Relaxed structures: Pnma TlF3(010) on P42/mnm MgF2(100)

1 cell of TlF3(010) on 2 of MgF2(100), with [001] along [010]; the film is strained by +1.2% and −2.3% in the plane and +0.5% along its normal. The learned potential PET-MAD placed the film on the substrate, for up to three pairs of terminations. DFT then relaxed up to 6 Å on each side of the interface, with the rest of the substrate held and the rest of the film rigid, and the same atoms of each slab alone.

The interface (68 F, 16 Mg and 12 Tl atoms), relaxed in r2SCAN+rVV10:
96
Lattice="0 4.5863 0 -6.0533 0 0 0 0 53.76" pbc="T T F"
F -3.028 1.638 7.458
F -0.001 1.638 7.458
Mg -4.541 2.237 8.44
Mg -1.514 2.237 8.44
F -3.027 3.308 9.287
F 0 3.308 9.287
F -4.541 0.953 9.9
F -1.514 0.953 9.9
Mg -3.027 0.003 10.778
Mg -0.001 0.003 10.778
F -4.54 3.659 11.666
F -1.514 3.659 11.666
F -3.027 1.375 12.187
F 0 1.375 12.187
Mg -4.54 2.293 13.088
Mg -1.513 2.293 13.088
F -3.027 3.198 13.992
F 0 3.198 13.992
F -4.54 0.905 14.476
F -1.513 0.905 14.476
Mg -3.027 0 15.381
Mg 0 0 15.381
F -4.54 3.682 16.286
F -1.513 3.682 16.286
F -3.027 1.388 16.769
F 0 1.388 16.769
Mg -4.54 2.293 17.674
Mg -1.513 2.293 17.674
F -3.027 3.198 18.579
F 0 3.198 18.579
F -4.54 0.905 19.062
F -1.513 0.905 19.062
Mg -3.027 0 19.967
Mg 0 0 19.967
F -4.54 3.673 20.872
F -1.515 3.675 20.88
F -3.021 1.379 21.378
F -0.007 1.378 21.375
Mg -4.537 2.288 22.275
Mg -1.518 2.299 22.29
F -6.042 3.202 23.173
F -3.039 3.221 23.19
F -4.552 0.924 23.686
F -1.511 0.928 23.714
Mg -3.011 0.022 24.61
Mg -0.01 4.548 24.57
F -1.511 3.578 25.446
F -4.519 3.862 25.591
F -0.158 1.163 26.15
F -3.153 1.464 26.072
Tl -1.641 2.332 27.452
Tl -4.667 0.439 27.617
F -5.703 3.11 27.718
F -2.643 4.224 27.708
F -3.459 1.91 28.724
F -0.48 0.892 28.767
F -1.469 3.17 29.804
F -4.497 4.188 29.792
Tl -0.261 0.027 31.036
F -2.307 0.778 31.02
F -5.305 1.98 30.995
Tl -3.267 2.754 31.041
F -1.495 3.212 32.333
F -4.53 4.139 32.324
F -0.454 0.91 33.248
F -3.483 1.847 33.248
Tl -4.736 0.45 34.536
Tl -1.708 2.314 34.538
F -5.732 3.088 34.538
F -2.691 4.293 34.542
F -0.447 0.917 35.823
F -3.478 1.834 35.836
F -1.503 3.216 36.744
F -4.526 4.144 36.748
Tl -0.243 0.016 38.032
F -2.282 0.768 38.03
F -5.301 1.966 38.027
Tl -3.271 2.737 38.036
F -1.495 3.212 39.328
F -4.53 4.139 39.319
F -0.454 0.91 40.242
F -3.483 1.847 40.242
Tl -4.731 0.452 41.523
Tl -1.702 2.309 41.522
F -5.716 3.064 41.513
F -2.693 4.276 41.509
F -0.431 0.929 42.822
F -3.455 1.824 42.822
F -1.489 3.246 43.694
F -4.516 4.097 43.695
Tl -3.237 2.812 45.026
Tl -0.211 4.533 45.03
F -2.25 0.894 45.15
F -5.281 1.868 45.151
F -1.494 3.325 46.303
F -4.511 4.024 46.3

The strained slab of Pnma TlF3(010) alone (36 F and 12 Tl atoms), relaxed in r2SCAN+rVV10:
48
Lattice="0 4.5863 0 -6.0533 0 0 0 0 33.6" pbc="T T F"
F -0.456 1.013 6.793
F -3.485 1.723 6.794
F -5.749 3.174 7.943
F -2.721 4.149 7.942
Tl -4.762 0.505 8.071
Tl -1.735 2.231 8.067
F -0.475 0.941 9.392
F -3.498 1.796 9.391
F -1.522 3.216 10.263
F -4.55 4.107 10.258
Tl -0.262 0.005 11.563
F -2.309 0.768 11.575
F -5.33 1.97 11.574
Tl -3.286 2.737 11.566
F -1.5 3.198 12.848
F -4.535 4.126 12.839
F -0.459 0.897 13.763
F -3.487 1.834 13.763
Tl -4.741 0.437 15.052
Tl -1.713 2.301 15.053
F -5.737 3.075 15.053
F -2.696 4.28 15.057
F -0.452 0.903 16.338
F -3.483 1.82 16.351
F -1.508 3.203 17.259
F -4.53 4.131 17.263
Tl -0.247 0.003 18.547
F -2.287 0.754 18.545
F -5.306 1.953 18.542
Tl -3.276 2.724 18.551
F -1.5 3.198 19.843
F -4.535 4.126 19.834
F -0.459 0.897 20.757
F -3.487 1.834 20.758
Tl -4.736 0.438 22.038
Tl -1.707 2.295 22.038
F -5.721 3.051 22.028
F -2.698 4.263 22.024
F -0.436 0.915 23.337
F -3.46 1.811 23.337
F -1.494 3.233 24.209
F -4.521 4.083 24.21
Tl -3.242 2.798 25.541
Tl -0.215 4.52 25.545
F -2.255 0.881 25.666
F -5.286 1.855 25.666
F -1.499 3.311 26.818
F -4.515 4.011 26.815
